Relaxed structures from a DFT study of these cases:
- an O vacancy with added 2 H near the interface of amorphous Al2O3 on amorphous InGaZnO4
- an O vacancy near the interface of amorphous Al2O3 on amorphous InGaZnO4

They can include metastable forms and reference structures, such as a clean host or a free molecule. Learned potentials proposed many of the starting structures, and made any amorphous part.

A periodic cell (Al52Ga20H2In20O157Zn20, charge +4), relaxed in HSE06:
271
Lattice="11 0 0 0 11 0 0 0 25.6374" pbc="T T T"
O 7.547 9.447 0.247
O 0.251 9.893 0.206
Ga 8.292 3.713 0.306
In 2.579 3.953 0.492
O 5.648 7.166 0.622
Zn 6.952 0.232 0.72
Zn 3.558 0.559 0.703
In 9.387 9.076 1.037
Ga 5.683 5.294 1.053
O 8.952 5.299 1.066
In 10.919 6.123 1.144
In 3.552 7.484 1.107
O 5.85 3.243 1.167
O 1.382 7.704 1.155
O 3.832 5.365 1.356
O 9.101 2.66 1.619
Zn 0.01 2.9 1.635
O 0.4 0.953 1.724
O 3.099 2.219 1.685
O 3.278 9.902 1.712
Zn 1.41 9.657 1.808
O 0.9 4.52 2.197
O 5.791 0.326 2.399
O 8.714 10.623 2.416
O 9.618 7.537 2.518
Ga 5.734 2.158 2.566
O 6.368 5.617 2.846
Zn 8.407 5.819 2.892
Ga 10.281 0.34 3.015
O 4.261 7.742 3.103
Ga 2.84 2.084 3.465
Zn 8.817 2.934 3.488
O 0.317 9.758 3.457
In 4.191 9.931 3.551
O 7.102 2.178 3.823
O 1.035 6.755 3.81
O 4.583 2.756 3.916
Zn 4.946 4.764 3.916
Ga 10.688 8.001 3.941
Ga 1.335 4.923 3.979
In 7.291 10.964 4.08
O 1.594 3.07 4.306
O 9.319 4.604 4.258
Zn 2.859 7.172 4.309
In 5.992 7.399 4.272
O 2.902 0.513 4.446
O 10.055 1.499 4.432
O 5.928 9.466 4.53
O 3.192 5.233 4.615
O 7.862 6.974 4.993
Zn 1.435 10.187 5.006
O 2.894 8.937 5.116
Ga 5.842 2.559 5.445
O 8.66 10.085 5.402
O 6.178 4.388 5.523
Zn 0.143 2.944 5.575
O 10.601 8.196 5.745
In 8.259 5.097 5.927
O 6.695 1.03 5.962
O 0.869 4.919 5.985
O 5.001 6.959 6.121
In 9.65 0.568 6.359
In 2.823 4.145 6.429
Zn 2.986 1.015 6.469
In 8.603 8.29 6.503
O 4.295 2.502 6.613
Zn 0.282 6.61 6.673
O 0.633 10.793 6.662
In 3.848 8.45 6.894
O 1.65 2.443 7.031
O 9.808 2.609 7.015
Zn 5.647 5.485 7.288
O 9.381 6.405 7.346
O 4.165 10.59 7.276
O 1.725 7.822 7.574
In 6.399 10.932 7.636
O 7.473 4.465 7.783
O 7.066 8.941 7.777
Ga 0.757 9.394 7.826
O 8.473 0.509 8.137
O 4.031 4.602 8.116
In 8.127 2.619 8.501
Ga 4.48 2.76 8.542
In 0.306 2.905 8.545
O 6.134 1.931 8.693
O 10.108 9.202 8.682
Zn 8.593 5.575 8.955
O 4.146 8.519 8.995
Ga 3.869 10.457 9.142
O 5.935 6.262 9.186
O 1.942 9.941 9.256
O 3.405 1.353 9.422
Zn 2.299 7.869 9.54
In 6.225 8.282 9.544
O 9.6 3.857 9.57
O 1.722 3.698 9.842
O 5.702 10.45 9.787
O 10.854 1.337 9.911
In 9.334 10.909 9.941
Ga 4.672 5.343 10.128
Ga 9.961 7.981 10.093
Zn 1.569 0.522 10.2
O 0.52 7.076 10.22
O 8.349 7.09 10.195
O 4.599 3.507 10.396
Zn 6.201 1.287 10.58
O 8.153 1.566 10.623
O 3.178 6.451 10.641
Ga 2.989 2.791 10.987
In 1.31 5.365 10.954
O 9.796 9.382 11.346
In 9.708 2.732 11.418
O 2.107 1.386 11.805
Zn 7.347 6.498 11.813
O 5.39 5.941 11.892
O 3.315 9.266 11.9
Ga 4.216 7.513 11.952
O 5.886 8.482 11.979
O 5.261 1.167 12.239
O 10.941 4.281 12.22
O 2.667 4.162 12.369
O 8.275 4.694 12.369
Zn 4.955 10.292 12.386
H 9.211 4.937 12.512
O 10.161 1.234 12.84
Ga 9.813 8.778 13.095
Ga 0.973 1.052 13.198
O 8.252 7.697 13.21
Zn 4.156 5.064 13.347
Al 1.224 3.954 13.394
Ga 2.246 8.93 13.388
O 3.317 7.197 13.53
O 0.527 7.954 13.457
Ga 5.853 1.999 13.719
O 5.642 3.831 13.676
Al 7.364 4.13 13.805
Ga 6.682 8.454 13.81
O 7.73 2.399 13.977
O 1.388 10.511 13.996
O 6.227 10.196 14.095
O 1.155 2.5 14.272
O 1.303 5.255 14.47
O 9.509 9.86 14.531
In 9.158 0.983 14.731
Al 0.715 6.841 14.86
O 7.416 5.453 14.961
O 3.135 9.172 15.085
O 5.737 7.551 15.232
O 5.255 1.447 15.389
O 4.092 5.644 15.366
Al 3.688 7.479 15.404
O 10.155 7.079 15.639
Al 6.121 10.916 15.709
Al 1.923 10.294 15.764
O 2.966 3.359 15.907
Al 5.785 5.646 15.853
O 2.015 6.931 16.034
Al 9.802 8.879 15.995
O 10.398 1.946 16.123
Al 1.297 2.465 16.102
Al 2.376 5.053 16.053
Al 8.52 6.41 16.08
O 7.785 0.248 16.216
O 2.102 0.915 16.341
O 8.156 8.206 16.3
O 0.401 9.538 16.444
Al 4.493 2.713 16.477
O 5.738 4.019 16.715
O 0.573 4.12 16.67
O 5.498 9.716 16.806
Al 6.487 8.192 16.944
Al 9.837 3.394 16.972
O 8.909 4.948 17.034
O 8.079 2.671 17.313
O 6.769 6.314 17.292
O 4.085 7.614 17.343
Al 7.27 4.182 17.596
H 10.89 5.742 17.732
O 2.674 10.04 17.665
Al 7.893 1.017 17.822
O 2.581 5.158 17.864
Al 4.193 9.273 17.903
O 4.234 1.836 17.959
Al 2.574 0.926 18.206
O 1.447 2.381 18.206
Al 0.92 9.472 18.171
Al 2.757 6.838 18.305
Al 1.236 4.154 18.521
O 1.327 7.825 18.619
O 6.463 0.433 18.661
O 10.198 3.346 18.741
O 0.026 5.652 18.689
O 6.766 8.418 18.706
O 10.159 9.003 18.687
O 9.358 0.714 18.768
O 0.854 0.082 18.961
Al 10.894 1.69 18.994
Al 7.198 6.712 19.144
O 7.469 4.639 19.299
O 8.944 6.683 19.323
Al 9.338 4.878 19.39
Al 10.641 7.398 19.364
Al 5.087 1.402 19.51
O 4.563 9.269 19.654
Al 9.482 10.236 19.746
Al 6.38 9.879 19.843
O 3.335 0.737 19.91
O 3.45 6.705 19.95
O 1.792 4.238 20.308
O 5.935 6.288 20.305
O 5.963 2.725 20.452
O 7.983 10.136 20.554
O 0.467 1.796 20.664
Al 6.094 4.537 20.817
Al 4.854 7.676 20.767
Al 0.999 0.059 20.856
O 5.57 0.272 20.912
O 2.059 9.626 20.876
O 9.796 4.656 21.046
Al 2.933 5.43 21.037
O 0.115 7.3 21.031
Al 3.76 10.335 21.022
O 10.433 10.296 21.174
O 6.237 8.685 21.438
Al 1.336 2.996 21.521
O 4.338 4.494 21.612
Al 6.582 1.599 21.838
Al 1.677 8.077 21.818
Al 0.099 5.7 21.958
O 3.65 8.242 22.019
O 1.882 6.234 22.202
Al 7.578 9.564 22.184
O 8.238 2.307 22.262
O 7.164 4.821 22.292
O 2.696 2.387 22.51
Al 8.826 4.143 22.459
O 1.042 0.289 22.646
O 0.526 3.985 22.69
O 3.88 10.887 22.8
Al 4.13 3.322 22.935
O 6.992 0.068 23.036
O 9.04 9.019 23.042
Al 10.593 10.152 22.961
O 5.597 2.356 23.138
O 9.789 5.874 23.177
O 0.729 8.716 23.292
Al 2.491 0.802 23.36
O 5.011 6.406 23.545
Al 6.559 5.734 23.705
Al 4.154 7.885 23.657
Al 9.268 7.409 23.813
Al 5.359 10.812 23.783
Al 8.682 1.669 23.877
O 9.984 0.502 24.201
O 9.319 3.489 24.198
O 7.563 7.125 24.209
O 5.378 9.096 24.241
Al 0.092 3.921 24.362
O 4.052 3.453 24.695
O 2.845 8.045 24.803
O 2.159 0.538 25.02
Al 5.719 2.636 25.025
Al 1.045 8.348 25.035
O 6.681 4.579 25.079
O 7.503 1.942 25.198
O 0.997 5.133 25.234
Al 6.551 8.195 25.207
O 5.211 0.796 25.266
O 10.251 7.635 25.272
O 0.589 2.567 25.355
Al 0.437 0.737 25.495

A periodic cell (Al52Ga20H2In20O157Zn20, charge +2), relaxed in HSE06:
271
Lattice="11 0 0 0 11 0 0 0 25.6374" pbc="T T T"
O 7.533 9.445 0.24
O 0.228 9.891 0.209
Ga 8.287 3.716 0.29
In 2.559 3.955 0.495
Zn 6.893 0.215 0.69
Zn 3.512 0.565 0.688
O 5.661 7.183 0.66
O 8.954 5.302 1.047
In 9.373 9.064 1.038
Ga 5.67 5.3 1.062
In 10.919 6.114 1.107
In 3.549 7.495 1.1
O 1.367 7.701 1.134
O 5.81 3.225 1.174
O 3.819 5.379 1.327
O 9.077 2.674 1.623
Zn 10.993 2.895 1.618
O 0.366 0.95 1.713
O 3.057 2.209 1.685
O 3.28 9.9 1.706
Zn 1.41 9.646 1.794
O 0.904 4.513 2.174
O 5.812 0.313 2.398
O 9.635 7.515 2.51
O 8.748 10.574 2.465
Ga 5.777 2.141 2.58
O 6.379 5.596 2.853
Zn 8.424 5.788 2.886
Ga 10.312 0.312 3.05
O 4.278 7.733 3.097
Ga 2.858 2.067 3.477
Zn 8.855 2.903 3.516
O 0.358 9.736 3.461
In 4.213 9.918 3.549
O 7.133 2.151 3.844
O 1.089 6.741 3.783
O 4.607 2.725 3.921
Ga 10.724 7.966 3.924
Zn 4.996 4.729 3.965
Ga 1.358 4.904 3.969
In 7.335 10.942 4.118
O 1.579 3.048 4.281
O 9.328 4.599 4.251
Zn 2.909 7.141 4.336
In 6.019 7.382 4.277
O 2.921 0.491 4.45
O 10.074 1.473 4.462
O 5.964 9.443 4.503
O 3.223 5.193 4.607
O 7.879 6.966 5.035
Zn 1.469 10.125 5.031
O 2.952 8.911 5.131
Ga 5.858 2.519 5.478
O 6.221 4.346 5.546
O 8.695 10.091 5.477
Zn 0.197 2.928 5.63
O 10.633 8.167 5.718
O 6.685 0.974 5.972
O 0.91 4.927 5.968
In 8.311 5.088 5.951
O 5.01 6.925 6.11
In 9.715 0.558 6.44
Zn 2.999 0.988 6.507
In 2.854 4.143 6.453
O 4.308 2.477 6.62
In 8.659 8.28 6.553
Zn 0.343 6.622 6.692
O 0.701 10.769 6.678
In 3.907 8.438 6.928
O 1.675 2.453 7.051
O 9.852 2.609 7.051
Zn 5.697 5.48 7.313
O 4.205 10.57 7.294
O 9.447 6.392 7.359
O 1.776 7.827 7.582
In 6.475 10.913 7.693
O 7.541 4.465 7.803
O 7.106 8.902 7.828
Ga 0.812 9.407 7.897
O 4.079 4.585 8.107
O 8.516 0.502 8.202
In 8.194 2.627 8.568
Ga 4.52 2.753 8.557
In 0.358 2.887 8.634
O 6.185 1.946 8.686
O 10.143 9.183 8.683
Zn 8.675 5.568 8.984
O 4.237 8.499 9.025
O 5.978 6.247 9.183
Ga 3.952 10.433 9.169
O 2.031 9.906 9.281
O 3.482 1.334 9.441
O 9.67 3.87 9.63
Zn 2.367 7.87 9.565
In 6.324 8.247 9.648
O -0.001 1.178 9.72
O 1.851 3.7 9.843
O 5.777 10.47 9.809
Ga 9.999 7.99 10.111
In 9.394 10.991 10.063
Zn 1.679 0.5 10.232
Ga 4.751 5.345 10.171
O 0.57 7.088 10.212
O 8.403 7.059 10.247
O 4.67 3.51 10.409
Zn 6.242 1.331 10.6
O 8.194 1.654 10.636
O 3.224 6.431 10.656
In 1.352 5.36 10.937
Ga 3.07 2.791 11.042
O 9.83 9.39 11.371
In 9.476 3.03 11.685
O 2.153 1.398 11.832
O 3.325 9.3 11.849
O 5.449 5.952 11.916
O 5.88 8.518 11.933
Zn 7.602 6.228 11.957
Ga 4.242 7.514 11.96
O 5.201 1.233 12.212
O 0.152 4.25 12.197
Zn 4.957 10.333 12.359
O 2.831 4.119 12.471
O 8.222 4.486 12.461
O 10.143 1.269 12.773
Ga 9.832 8.765 13.124
Ga 0.932 1.092 13.158
O 8.272 7.705 13.187
Zn 4.421 4.936 13.295
Al 1.345 3.952 13.428
O 0.556 7.973 13.448
Ga 2.273 8.986 13.356
O 3.308 7.29 13.517
Ga 5.876 1.996 13.709
Ga 6.693 8.455 13.742
O 7.718 2.147 13.883
O 5.834 3.818 13.945
O 6.223 10.201 14.04
O 1.377 10.547 13.965
Al 7.682 3.992 14.066
O 1.083 2.505 14.303
O 1.286 5.242 14.573
O 9.514 9.822 14.575
In 9.187 0.933 14.739
Al 0.762 6.906 14.866
O 7.464 5.528 15.02
O 3.2 9.269 15.044
H 9.155 3.712 15.057
O 5.758 7.613 15.195
O 4.181 5.699 15.275
Al 3.777 7.574 15.343
O 5.218 1.426 15.376
O 10.204 7.072 15.668
Al 1.95 10.326 15.729
Al 6.106 10.904 15.663
H 0.327 4.654 15.77
Al 5.851 5.64 15.826
O 2.946 3.402 15.863
Al 2.61 5.15 15.972
O 2.119 7.001 15.963
Al 1.246 2.427 16.122
Al 9.822 8.865 16.072
O 7.755 0.204 16.221
Al 8.577 6.39 16.158
O 2.151 0.94 16.312
O 10.384 1.764 16.271
Al 4.477 2.715 16.439
O 8.189 8.173 16.375
O 0.456 9.53 16.399
O 0.325 4.057 16.534
Al 9.598 3.325 16.82
O 5.669 4.053 16.761
O 5.5 9.722 16.79
Al 6.492 8.194 16.947
O 8.808 4.969 17.226
O 7.916 2.649 17.311
O 6.663 6.351 17.333
O 4.088 7.635 17.324
Al 7.17 4.187 17.687
O 2.688 10.074 17.655
Al 7.832 0.981 17.811
O 2.472 5.183 17.756
O 4.205 1.878 17.948
Al 4.195 9.288 17.887
O 1.4 2.47 18.087
Al 0.935 9.487 18.131
Al 2.549 0.977 18.175
Al 2.729 6.852 18.244
Al 1.107 4.258 18.53
O 10.109 3.314 18.619
O 1.34 7.855 18.594
O 10.157 8.992 18.586
O 6.403 0.432 18.676
O 6.712 8.448 18.724
O 9.295 0.674 18.753
O 0.844 0.12 18.881
Al 10.825 1.702 18.863
O 0.025 5.624 18.856
Al 9.377 4.932 19.248
Al 7.154 6.726 19.155
O 8.89 6.733 19.297
Al 10.652 7.322 19.276
O 7.369 4.671 19.361
Al 5.049 1.438 19.497
O 4.512 9.297 19.656
Al 9.444 10.179 19.693
Al 6.337 9.896 19.845
O 3.288 0.795 19.897
O 3.436 6.681 19.885
O 1.854 4.174 20.263
O 5.908 6.342 20.362
O 5.912 2.743 20.463
O 7.954 10.114 20.541
O 0.433 1.818 20.557
Al 4.794 7.701 20.74
Al 0.957 0.095 20.786
Al 6.081 4.572 20.811
O 5.518 0.299 20.914
O 2.036 9.666 20.861
O 9.704 4.659 20.979
Al 2.904 5.423 20.991
O 0.038 7.393 21.001
Al 3.722 10.394 20.987
O 10.41 10.296 21.114
Al 1.307 2.985 21.465
O 6.156 8.734 21.463
O 4.317 4.531 21.634
Al 6.539 1.617 21.829
Al 0.009 5.72 21.829
Al 1.612 8.087 21.767
O 3.579 8.176 22.009
O 1.793 6.221 22.103
Al 7.541 9.57 22.171
O 8.199 2.302 22.25
O 7.124 4.813 22.316
Al 8.795 4.14 22.407
O 2.661 2.399 22.502
O 0.984 0.343 22.588
O 0.453 3.963 22.619
O 3.829 10.879 22.787
Al 4.098 3.335 22.926
Al 10.565 10.166 22.905
O 6.957 0.073 23.029
O 9.014 9.031 23.018
O 5.559 2.355 23.143
O 9.763 5.885 23.127
Al 2.439 0.809 23.33
O 0.712 8.754 23.274
O 4.992 6.414 23.637
Al 4.12 7.887 23.643
Al 6.541 5.733 23.719
Al 9.254 7.415 23.776
Al 5.318 10.812 23.758
Al 8.65 1.673 23.862
O 9.951 0.497 24.182
O 9.287 3.494 24.18
O 7.55 7.131 24.2
O 5.344 9.102 24.242
Al 0.073 3.915 24.304
O 4.023 3.45 24.694
O 2.821 8.061 24.798
O 2.116 0.527 24.993
Al 5.686 2.63 25.028
Al 1.021 8.364 25.013
O 6.666 4.585 25.104
O 7.474 1.94 25.192
O 0.984 5.114 25.196
O 10.236 7.636 25.244
Al 6.527 8.193 25.196
O 5.173 0.787 25.254
O 0.544 2.561 25.327
Al 0.395 0.734 25.481

A periodic cell (Al52Ga20H2In20O157Zn20, charge +2), relaxed in HSE06:
271
Lattice="11 0 0 0 11 0 0 0 25.6374" pbc="T T T"
O 7.545 9.443 0.247
O 0.252 9.898 0.212
Ga 8.295 3.71 0.296
In 2.572 3.953 0.483
Zn 6.919 0.216 0.707
Zn 3.543 0.565 0.701
O 5.673 7.175 0.654
In 9.387 9.078 1.04
Ga 5.681 5.294 1.057
O 8.961 5.296 1.052
In 10.925 6.124 1.127
In 3.564 7.491 1.1
O 1.386 7.704 1.146
O 5.83 3.23 1.171
O 3.83 5.373 1.33
O 9.087 2.666 1.624
Zn 0 2.904 1.619
O 0.384 0.96 1.718
O 3.076 2.219 1.681
O 3.29 9.901 1.709
Zn 1.421 9.653 1.801
O 0.898 4.519 2.186
O 5.806 0.318 2.399
O 8.74 10.598 2.449
O 9.627 7.526 2.513
Ga 5.768 2.148 2.575
O 6.379 5.6 2.85
Zn 8.419 5.8 2.883
Ga 10.305 0.331 3.037
O 4.28 7.736 3.097
Ga 2.851 2.076 3.468
Zn 8.843 2.916 3.508
O 0.342 9.746 3.453
In 4.212 9.925 3.552
O 7.127 2.158 3.834
O 1.069 6.753 3.783
O 4.599 2.736 3.912
Zn 4.978 4.742 3.949
Ga 10.709 7.981 3.929
Ga 1.345 4.915 3.971
In 7.325 10.954 4.109
O 1.587 3.058 4.288
O 9.32 4.605 4.251
Zn 2.891 7.153 4.316
In 6.014 7.387 4.277
O 2.911 0.497 4.436
O 10.069 1.484 4.454
O 5.959 9.451 4.509
O 3.209 5.211 4.6
O 7.878 6.978 5.018
Zn 1.459 10.144 5.012
O 2.936 8.919 5.116
Ga 5.838 2.531 5.466
O 6.203 4.355 5.53
O 8.687 10.099 5.459
Zn 0.168 2.936 5.604
O 10.623 8.184 5.723
In 8.281 5.096 5.938
O 6.674 0.991 5.96
O 0.884 4.931 5.956
O 5.013 6.936 6.116
In 9.698 0.568 6.427
In 2.827 4.14 6.432
Zn 2.965 0.997 6.494
In 8.643 8.292 6.543
O 4.284 2.476 6.602
Zn 0.32 6.622 6.681
O 0.688 10.783 6.661
In 3.887 8.443 6.91
O 1.639 2.453 7.03
O 9.811 2.622 7.026
Zn 5.667 5.487 7.327
O 9.424 6.399 7.347
O 4.177 10.578 7.272
O 1.76 7.83 7.564
In 6.44 10.922 7.668
O 7.496 4.489 7.79
O 7.074 8.914 7.798
Ga 0.793 9.409 7.865
O 4.046 4.592 8.075
O 8.482 0.514 8.181
In 8.148 2.64 8.535
Ga 4.489 2.773 8.536
In 0.314 2.9 8.601
O 10.121 9.203 8.649
O 6.15 1.956 8.671
Zn 8.639 5.585 8.968
O 4.207 8.514 9.007
Ga 3.917 10.45 9.144
O 5.948 6.249 9.217
O 2.002 9.911 9.265
O 3.445 1.346 9.418
Zn 2.345 7.869 9.542
O 9.616 3.881 9.587
In 6.283 8.268 9.611
O 10.953 1.201 9.71
O 1.8 3.721 9.792
O 5.745 10.477 9.782
In 9.354 0.003 10.034
Ga 9.983 8.014 10.078
Zn 1.631 0.504 10.204
Ga 4.738 5.35 10.235
O 0.54 7.098 10.187
O 8.369 7.115 10.192
O 4.628 3.511 10.389
Zn 6.199 1.335 10.581
O 8.152 1.658 10.627
O 3.201 6.457 10.649
In 1.329 5.373 10.918
Ga 3.006 2.806 10.995
O 9.807 9.408 11.344
In 9.415 3.064 11.627
O 2.102 1.406 11.8
Zn 7.513 6.348 11.858
O 5.859 8.535 11.947
O 3.291 9.294 11.891
O 5.398 5.977 11.952
Ga 4.212 7.54 11.965
O 0.06 4.27 12.145
O 5.224 1.195 12.224
O 8.073 4.545 12.283
O 2.728 4.162 12.365
Zn 4.93 10.32 12.386
O 10.085 1.338 12.793
Ga 0.892 1.104 13.148
Ga 9.801 8.777 13.096
O 8.234 7.718 13.178
Al 1.27 3.966 13.368
Zn 4.144 5.097 13.388
O 0.519 7.973 13.437
Ga 2.212 8.968 13.375
O 3.298 7.239 13.53
Ga 5.792 2.003 13.733
O 5.565 3.825 13.784
Al 7.305 4.133 13.781
Ga 6.652 8.452 13.775
O 7.656 2.374 13.975
O 1.335 10.558 13.959
O 6.203 10.203 14.079
H 9.713 4.505 14.203
O 1.139 2.519 14.255
O 1.329 5.279 14.437
O 9.481 9.876 14.518
H 9.809 3.866 14.578
In 9.116 0.998 14.713
Al 0.693 6.845 14.843
O 7.37 5.475 14.942
O 3.093 9.213 15.07
O 5.71 7.583 15.211
O 5.208 1.433 15.4
O 4.065 5.678 15.38
Al 3.656 7.509 15.4
O 10.11 7.104 15.557
Al 1.876 10.333 15.737
Al 6.098 10.915 15.699
O 2.947 3.377 15.889
Al 5.762 5.646 15.853
O 1.984 6.963 16.02
Al 9.773 8.884 15.985
O 10.354 1.975 16.093
Al 1.266 2.497 16.094
Al 2.332 5.068 16.054
Al 8.507 6.409 16.066
O 7.76 0.239 16.211
O 2.06 0.943 16.333
O 8.134 8.208 16.307
O 0.373 9.556 16.425
Al 4.468 2.734 16.47
O 0.551 4.136 16.634
O 5.712 4.03 16.735
O 5.475 9.728 16.805
Al 6.458 8.194 16.937
Al 9.823 3.439 16.961
O 8.853 4.958 17.034
O 8.039 2.667 17.3
O 6.714 6.338 17.288
O 4.056 7.641 17.328
Al 7.252 4.178 17.611
O 2.651 10.077 17.654
Al 7.878 1.018 17.813
O 2.563 5.17 17.846
Al 4.158 9.295 17.892
O 4.205 1.855 17.954
Al 2.533 0.965 18.197
O 1.4 2.417 18.196
Al 0.899 9.477 18.155
Al 2.735 6.84 18.285
Al 1.143 4.255 18.508
O 1.351 7.857 18.629
O 6.442 0.445 18.663
O 10.131 3.327 18.723
O 6.726 8.427 18.706
O 10.163 8.975 18.664
O 9.341 0.689 18.754
O 0.04 5.612 18.914
O 0.833 0.09 18.958
Al 10.866 1.708 18.983
Al 7.183 6.709 19.133
O 7.435 4.662 19.305
O 8.91 6.712 19.318
Al 10.674 7.314 19.317
Al 9.407 4.935 19.364
Al 5.063 1.42 19.496
O 4.534 9.29 19.649
Al 9.477 10.198 19.721
Al 6.361 9.888 19.827
O 3.313 0.763 19.908
O 3.459 6.697 19.921
O 1.873 4.174 20.293
O 5.934 6.314 20.329
O 5.942 2.734 20.454
O 7.971 10.123 20.536
O 0.442 1.8 20.662
Al 4.829 7.689 20.742
Al 0.972 0.07 20.845
Al 6.104 4.556 20.796
O 5.549 0.285 20.909
O 2.05 9.648 20.894
Al 2.93 5.418 21.002
O 0.056 7.37 21.045
Al 3.741 10.361 21.005
O 9.727 4.649 21.062
O 10.408 10.306 21.168
O 6.199 8.71 21.446
Al 1.348 2.993 21.495
O 4.348 4.52 21.632
Al 6.558 1.602 21.824
Al 1.635 8.076 21.79
Al 0.056 5.71 21.889
O 3.627 8.208 22.014
O 1.845 6.229 22.136
Al 7.568 9.562 22.164
O 8.214 2.29 22.26
O 7.14 4.809 22.31
Al 8.792 4.111 22.448
O 2.696 2.38 22.514
O 1.017 0.299 22.647
O 0.521 3.981 22.658
O 3.864 10.876 22.799
Al 4.126 3.326 22.925
Al 10.578 10.15 22.947
O 6.987 0.065 23.032
O 9.025 9.02 23.038
O 5.584 2.343 23.142
O 9.818 5.871 23.198
O 0.721 8.727 23.297
Al 2.475 0.799 23.351
O 5.007 6.413 23.625
Al 4.143 7.891 23.647
Al 6.553 5.73 23.714
Al 9.277 7.407 23.8
Al 5.349 10.809 23.768
Al 8.656 1.649 23.87
O 9.963 0.491 24.206
O 9.3 3.479 24.187
O 7.569 7.119 24.206
O 5.372 9.098 24.244
Al 0.079 3.942 24.323
O 4.048 3.452 24.691
O 2.844 8.063 24.804
O 2.146 0.546 25.017
Al 5.706 2.627 25.026
Al 1.042 8.359 25.03
O 6.682 4.577 25.094
O 7.489 1.933 25.199
O 1 5.131 25.22
Al 6.549 8.187 25.198
O 5.197 0.786 25.261
O 0.561 2.578 25.335
O 10.246 7.645 25.273
Al 0.421 0.745 25.485
